Relaxed structures from a DFT study of interstitial F in amorphous In-Ga-Zn oxide (In:Ga:Zn = 3:1:1)

They can include metastable forms and reference structures, such as a clean host or a free molecule. Learned potentials proposed many of the starting structures, and made any amorphous part.

A periodic cell (FGa14In42O98Zn14, charge -1), relaxed in r2SCAN:
169
Lattice="12.9995 0 0 0 12.9995 0 0 0 12.9995" pbc="T T T"
O 5.446 8.419 0.016
O 2.368 2.442 0.138
O 5.005 5.557 0.096
O 12.447 2.355 0.198
In 0.769 4.037 0.371
In 1.684 11.318 0.404
O 9.048 12.44 0.548
In 8.947 4.65 0.587
O 9.711 2.66 0.683
O 8.663 9.469 0.712
O 8.145 6.751 0.788
In 12.729 8.846 0.8
Zn 3.717 1.174 0.899
O 3.583 10.403 1.049
In 5.491 3.854 1.114
O 11.374 10.737 1.09
Ga 5.252 11.252 1.164
O 2.415 4.842 1.317
Zn 6.947 8.6 1.292
O 0.235 6.859 1.357
O 10.929 7.888 1.559
O 0.978 0.007 1.716
Zn 4.897 6.722 1.692
O 3.093 7.729 1.781
O 4.806 12.886 1.775
O 7.374 4.092 1.914
In 11.331 2.479 1.975
O 0.872 10.172 2.003
O 12.491 4.357 2.139
Ga 1.833 6.392 2.087
O 6.513 10.42 2.182
Ga 9.082 0.007 2.274
O 4.377 2.49 2.27
O 9.955 5.293 2.324
Ga 11.614 6.175 2.265
In 10.004 9.667 2.431
O 10.867 0.49 2.506
In 12.315 11.889 2.621
O 7.671 1.063 2.816
O 6.356 7.449 2.802
O 4.73 5.141 2.935
In 8.29 6.497 2.94
In 2.754 9.62 2.97
In 3.011 3.908 3.208
O 9.094 11.414 3.345
In 5.496 0.995 3.438
In 8.008 3.051 3.53
In 1.792 0.459 3.666
O 9.138 8.266 3.743
O 1.472 2.587 3.802
O 1.598 5.589 3.76
O 10.967 3.029 3.984
O 11.809 6.65 4.039
O 11.582 10.293 4.001
In 7.17 10.992 4.131
O 2.407 11.431 4.055
In 12.912 3.911 4.283
O 1.519 8.702 4.442
O 4.285 9.438 4.448
O 7.686 5.134 4.499
Zn 5.875 8.243 4.461
O 0.068 12.602 4.539
O 3.633 0.871 4.599
O 6.101 2.78 4.622
O 5.756 12.33 4.666
In 5.547 5.012 4.858
In 0.589 6.915 5.052
Zn 10.293 11.377 5.106
In 10.662 8.038 5.198
O 8.637 2.277 5.322
In 0.595 10.426 5.313
O 3.587 4.135 5.412
O 6.873 9.49 5.47
In 3.94 11.678 5.49
Ga 10.472 2.196 5.587
O 5.16 6.921 5.803
F 8.361 11.854 5.835
In 3.343 8.42 6.018
O 10.5 0.289 6.054
Zn 8.796 4.911 6.112
O 0.091 4.959 6.145
In 3.235 2.181 6.175
O 12.328 2.343 6.164
Ga 6.901 2.298 6.255
O 9.932 9.727 6.305
O 9.676 6.599 6.351
O 12.45 8.191 6.423
In 12.725 0.297 6.579
O 2.037 6.939 6.57
O 2.433 10.274 6.581
O 1.874 0.651 6.723
Zn 8.164 9.047 6.714
O 12.455 11.22 6.893
O 10.219 3.695 6.972
Ga 9.011 0.071 7.218
O 5.091 2.173 7.218
O 7.34 3.917 7.168
Ga 12.084 3.872 7.248
In 2.757 5.1 7.186
O 7.323 0.826 7.282
O 4.471 11.862 7.529
O 2.282 3.187 7.975
In 5.688 7.104 8.007
O 7.616 7.739 8.028
O 4.647 5.324 8.056
In 0.232 7.276 8.125
In 10.951 10.431 8.092
O 4.004 8.424 8.178
In 5.542 0.431 8.385
Zn 5.601 3.757 8.388
In 9.662 6.945 8.357
O 9.28 11.691 8.445
In 3.147 10.483 8.536
O 12.732 0.641 8.748
O 9.58 1.321 8.653
In 8.737 3.215 8.713
In 1.91 1.116 8.755
O 1.689 5.931 8.916
O 12.408 3.661 9.021
O 9.878 8.906 9.042
O 11.586 6.466 9.104
O 9.061 5.192 9.348
O 1.199 8.766 9.282
O 1.958 12.018 9.41
Zn 11.397 1.749 9.541
Zn 2.741 7.546 9.507
O 6.754 2.863 9.632
O 3.953 0.993 9.784
In 1.369 4.121 9.907
Zn 0.116 12.102 9.928
O 6.643 12.516 9.903
O 11.864 10.703 10.012
Ga 8.527 9.404 10.125
O 6.695 9.568 10.059
In 8.762 12.834 10.156
O 5.95 6.408 10.373
O 4.115 10.644 10.517
O 1.497 2.055 10.618
In 11.316 4.905 10.555
O 10.345 3.003 10.677
O 3.461 4.346 10.686
Ga 5.888 11.069 10.705
Zn 0.044 9.211 10.752
Zn 3.299 12.373 10.794
In 7.921 5.794 10.959
O 10.661 0.294 11.244
O 8.346 7.86 11.184
In 3.55 2.401 11.331
O 3.402 7.26 11.252
Zn 6.226 8.142 11.326
O 8.977 10.876 11.264
Ga 6.868 2.545 11.437
Ga 4.44 5.74 11.371
O 0.21 4.818 11.533
O 8.178 1.305 11.562
O 10.023 5.731 12.02
O 11.538 8.921 12.019
In 11.088 11.301 12.039
O 0.153 12.127 12.023
Ga 9.906 1.811 12.075
O 7.497 4.155 12.101
O 1.392 9.399 12.36
O 5.329 2.373 12.466
O 6.272 11.261 12.546
O 2.828 12.895 12.536
In 0.867 1.033 12.568
In 9.786 7.765 12.764
In 3.362 8.657 12.767
Ga 8.074 11.062 12.977

A periodic cell (FGa14In42O98Zn14, charge -1), relaxed in HSE06:
169
Lattice="12.9995 0 0 0 12.9995 0 0 0 12.9995" pbc="T T T"
O 5.426 8.415 0.023
O 2.393 2.433 0.102
O 4.967 5.544 0.105
O 12.498 2.325 0.242
In 0.771 4.017 0.371
In 1.68 11.303 0.414
In 8.945 4.657 0.595
O 9.008 12.457 0.567
O 9.748 2.688 0.666
O 8.663 9.47 0.736
O 8.148 6.746 0.806
In 12.721 8.851 0.809
Zn 3.745 1.173 0.866
In 5.481 3.847 1.098
O 3.575 10.386 1.066
O 11.373 10.757 1.082
Ga 5.244 11.242 1.161
O 2.387 4.824 1.337
Zn 6.929 8.609 1.303
O 0.227 6.875 1.368
O 10.929 7.898 1.561
Zn 4.894 6.709 1.706
O 0.982 12.987 1.729
O 3.074 7.712 1.805
O 4.82 12.886 1.754
O 7.362 4.054 1.879
In 11.337 2.484 1.976
O 0.87 10.159 2.003
O 12.483 4.373 2.12
Ga 1.808 6.375 2.095
O 6.49 10.414 2.191
Ga 9.07 0.006 2.287
O 4.382 2.49 2.259
O 9.944 5.305 2.33
Ga 11.607 6.181 2.272
In 10.02 9.673 2.444
O 10.853 0.502 2.507
In 12.299 11.918 2.612
O 7.66 1.059 2.834
O 6.356 7.443 2.809
O 4.721 5.126 2.94
In 8.294 6.514 2.945
In 2.726 9.609 2.983
In 3.017 3.9 3.208
O 9.078 11.409 3.345
In 5.485 0.987 3.421
In 7.956 3.05 3.513
In 1.788 0.47 3.664
O 9.172 8.255 3.745
O 1.476 2.594 3.776
O 1.582 5.59 3.771
O 11.04 3.017 3.984
O 11.817 6.662 4.04
O 11.584 10.352 3.969
In 7.167 10.991 4.122
O 2.406 11.436 4.054
In 12.938 3.932 4.26
O 7.662 5.132 4.472
Zn 5.844 8.24 4.465
O 1.479 8.736 4.486
O 4.244 9.413 4.456
O 0.083 12.619 4.545
O 3.624 0.874 4.595
O 6.091 2.765 4.62
O 5.744 12.318 4.626
In 5.538 5.019 4.847
In 0.581 6.918 5.074
Zn 10.29 11.362 5.114
In 10.645 7.984 5.23
O 8.655 2.344 5.29
In 0.62 10.501 5.286
O 3.597 4.123 5.415
O 6.882 9.485 5.438
In 3.946 11.694 5.466
Ga 10.487 2.202 5.574
O 5.157 6.907 5.801
F 8.367 11.835 5.853
In 3.298 8.442 6.034
O 10.488 0.305 6.05
O 0.071 4.942 6.127
Zn 8.791 4.878 6.083
In 3.256 2.177 6.185
Ga 6.916 2.301 6.237
O 12.323 2.319 6.191
O 9.947 9.702 6.305
O 9.627 6.582 6.369
O 2.057 6.915 6.55
O 12.404 8.089 6.466
In 12.725 0.298 6.59
O 2.459 10.319 6.587
O 1.875 0.674 6.73
Zn 8.155 9.056 6.707
O 12.436 11.218 6.864
O 10.224 3.687 6.976
Ga 9.026 0.076 7.227
O 5.107 2.172 7.214
O 7.343 3.906 7.159
Ga 12.086 3.856 7.241
In 2.783 5.099 7.192
O 7.342 0.833 7.256
O 4.521 11.912 7.484
O 2.31 3.19 7.974
In 5.67 7.121 7.97
O 7.586 7.748 8.019
O 4.66 5.34 8.066
In 10.954 10.417 8.091
In 0.181 7.207 8.157
O 3.993 8.447 8.17
In 5.575 0.456 8.389
Zn 5.621 3.766 8.369
In 9.624 6.931 8.367
In 3.246 10.553 8.5
O 9.322 11.711 8.453
O 9.575 1.335 8.667
In 8.734 3.222 8.703
O 12.743 0.628 8.751
In 1.913 1.121 8.752
O 1.683 5.912 8.899
O 12.418 3.665 9.014
O 9.858 8.899 9.027
O 11.53 6.434 9.136
O 9.005 5.19 9.348
O 1.112 8.685 9.299
O 1.984 12.02 9.384
Zn 11.409 1.761 9.524
Zn 2.705 7.569 9.509
O 6.764 2.867 9.628
O 3.968 1.007 9.779
In 1.367 4.116 9.9
Zn 0.142 12.077 9.915
O 6.682 12.529 9.887
O 11.867 10.696 10.007
O 6.725 9.581 10.085
Ga 8.55 9.398 10.158
In 8.791 12.84 10.164
O 5.95 6.41 10.407
O 4.166 10.705 10.457
O 1.511 2.053 10.604
In 11.32 4.896 10.584
O 10.375 3.004 10.685
O 3.447 4.366 10.691
Ga 5.931 11.092 10.706
Zn 0.015 9.177 10.769
Zn 3.299 12.393 10.79
In 7.913 5.801 10.971
O 3.405 7.285 11.25
O 8.355 7.856 11.205
O 10.656 0.286 11.265
In 3.56 2.425 11.302
Zn 6.212 8.152 11.326
O 8.996 10.878 11.28
Ga 6.881 2.558 11.431
Ga 4.43 5.757 11.375
O 0.213 4.788 11.536
O 8.188 1.319 11.552
O 10.018 5.731 12.03
O 11.523 8.925 12.042
In 11.111 11.299 12.031
O 0.169 12.126 12.019
Ga 9.907 1.818 12.07
O 7.508 4.162 12.1
O 5.33 2.386 12.441
O 1.393 9.389 12.381
O 2.821 12.864 12.543
In 0.896 1.02 12.564
O 6.282 11.252 12.55
In 9.777 7.758 12.788
In 3.34 8.624 12.81
Ga 8.085 11.058 12.989

A periodic cell (Ga14In42O98Zn14), relaxed in r2SCAN:
168
Lattice="12.9995 0 0 0 12.9995 0 0 0 12.9995" pbc="T T T"
Ga 8.047 11.056 0.021
O 2.385 2.437 0.137
O 5.013 5.571 0.118
O 12.459 2.342 0.204
In 0.783 4.03 0.374
In 1.696 11.311 0.404
In 8.962 4.652 0.598
O 9.033 12.406 0.628
O 9.725 2.665 0.702
O 8.684 9.464 0.72
O 8.139 6.76 0.787
In 12.737 8.847 0.818
Zn 3.72 1.168 0.914
In 5.494 3.848 1.108
O 3.584 10.388 1.052
O 11.375 10.743 1.111
Ga 5.235 11.26 1.109
Zn 6.958 8.536 1.224
O 2.422 4.832 1.339
O 0.242 6.869 1.383
O 10.931 7.895 1.573
O 1.003 0.007 1.727
Zn 4.893 6.705 1.74
O 3.102 7.719 1.802
O 4.796 12.867 1.795
O 7.37 4.125 1.911
In 11.351 2.463 1.981
O 0.881 10.178 2.015
O 12.487 4.369 2.12
Ga 1.835 6.382 2.103
O 6.551 10.427 2.069
Ga 9.082 0.016 2.336
O 4.398 2.48 2.279
O 9.945 5.305 2.348
Ga 11.609 6.186 2.276
In 10.002 9.69 2.437
O 10.873 0.479 2.546
In 12.344 11.888 2.617
O 7.672 1.091 2.827
O 6.356 7.483 2.811
In 8.285 6.513 2.948
O 4.74 5.134 2.966
In 2.769 9.614 2.975
In 3.032 3.892 3.218
In 5.522 0.979 3.444
In 7.987 3.087 3.525
O 9.078 11.452 3.494
In 1.815 0.448 3.684
O 9.12 8.3 3.742
O 1.492 2.573 3.824
O 1.588 5.575 3.777
O 11.044 3.022 3.991
O 11.6 10.251 3.993
In 7.117 10.891 4.017
O 11.795 6.659 4.058
O 2.417 11.418 4.074
In 12.953 3.948 4.244
O 1.544 8.684 4.448
O 7.676 5.156 4.515
Zn 5.888 8.231 4.5
O 4.31 9.457 4.465
O 0.072 12.591 4.546
O 3.671 0.835 4.618
O 6.111 2.775 4.634
O 5.832 12.303 4.671
In 5.542 5.003 4.896
In 0.575 6.917 5.064
Zn 10.406 11.383 5.113
In 10.664 8.104 5.184
O 8.665 2.322 5.302
In 0.632 10.421 5.311
O 3.592 4.115 5.422
O 6.901 9.521 5.489
In 3.986 11.647 5.48
Ga 10.476 2.199 5.56
O 5.152 6.93 5.816
O 10.376 0.214 5.995
In 3.343 8.405 6.026
O 0.107 4.914 6.143
Zn 8.804 4.95 6.11
In 3.27 2.16 6.188
Ga 6.938 2.268 6.244
O 12.244 2.268 6.255
O 9.606 6.705 6.341
O 9.858 9.832 6.28
O 12.429 8.208 6.435
In 12.76 0.275 6.596
O 2.019 6.93 6.577
O 2.431 10.255 6.59
O 1.886 0.642 6.725
Zn 8.167 8.942 6.715
O 12.406 11.218 6.84
O 10.212 3.759 6.981
O 7.337 0.652 7.089
O 5.147 2.13 7.217
O 7.361 3.883 7.172
In 2.74 5.082 7.187
Ga 9.082 0.166 7.323
Ga 12.076 3.865 7.256
O 4.485 11.828 7.519
O 2.307 3.162 7.982
O 4.657 5.279 8.018
In 5.669 7.075 8.04
In 0.238 7.283 8.132
O 7.598 7.693 8.053
In 10.939 10.439 8.091
O 3.994 8.401 8.19
In 5.57 0.39 8.354
Zn 5.621 3.728 8.393
In 9.669 6.942 8.37
O 9.272 11.716 8.439
In 3.144 10.466 8.542
O 9.575 1.366 8.689
In 8.761 3.275 8.737
O 12.728 0.622 8.761
In 1.923 1.103 8.763
O 1.688 5.919 8.92
O 12.415 3.662 9.031
O 9.849 8.921 9.012
O 11.59 6.472 9.108
O 1.202 8.768 9.291
O 9.067 5.222 9.395
O 1.957 12.007 9.411
Zn 2.733 7.533 9.523
Zn 11.443 1.782 9.564
O 6.786 2.828 9.625
O 3.97 0.976 9.77
In 1.384 4.112 9.919
O 6.669 12.525 9.884
O 6.704 9.581 10.028
O 11.856 10.7 10.005
Zn 0.121 12.095 9.952
Ga 8.53 9.411 10.141
In 8.77 12.824 10.211
O 5.935 6.402 10.374
O 4.127 10.644 10.5
O 1.504 2.043 10.622
In 11.332 4.922 10.578
O 10.366 3.011 10.693
O 3.473 4.333 10.695
Ga 5.897 11.078 10.68
Zn 0.05 9.214 10.761
Zn 3.306 12.367 10.79
In 7.91 5.822 10.998
O 8.348 7.878 11.199
O 10.663 0.288 11.27
In 3.568 2.381 11.325
O 3.385 7.24 11.267
Zn 6.19 8.162 11.272
O 8.972 10.88 11.29
Ga 6.886 2.541 11.439
Ga 4.434 5.731 11.394
O 0.225 4.817 11.54
O 8.193 1.302 11.6
O 10.04 5.742 12.046
O 11.543 8.942 12.032
O 0.156 12.117 12.036
Ga 9.925 1.822 12.091
O 7.514 4.154 12.102
In 11.091 11.286 12.053
O 1.393 9.39 12.372
O 5.343 2.374 12.463
O 6.268 11.298 12.513
O 2.844 12.884 12.537
In 0.884 1.026 12.573
In 9.801 7.774 12.773
In 3.357 8.633 12.781
O 5.446 8.45 12.972
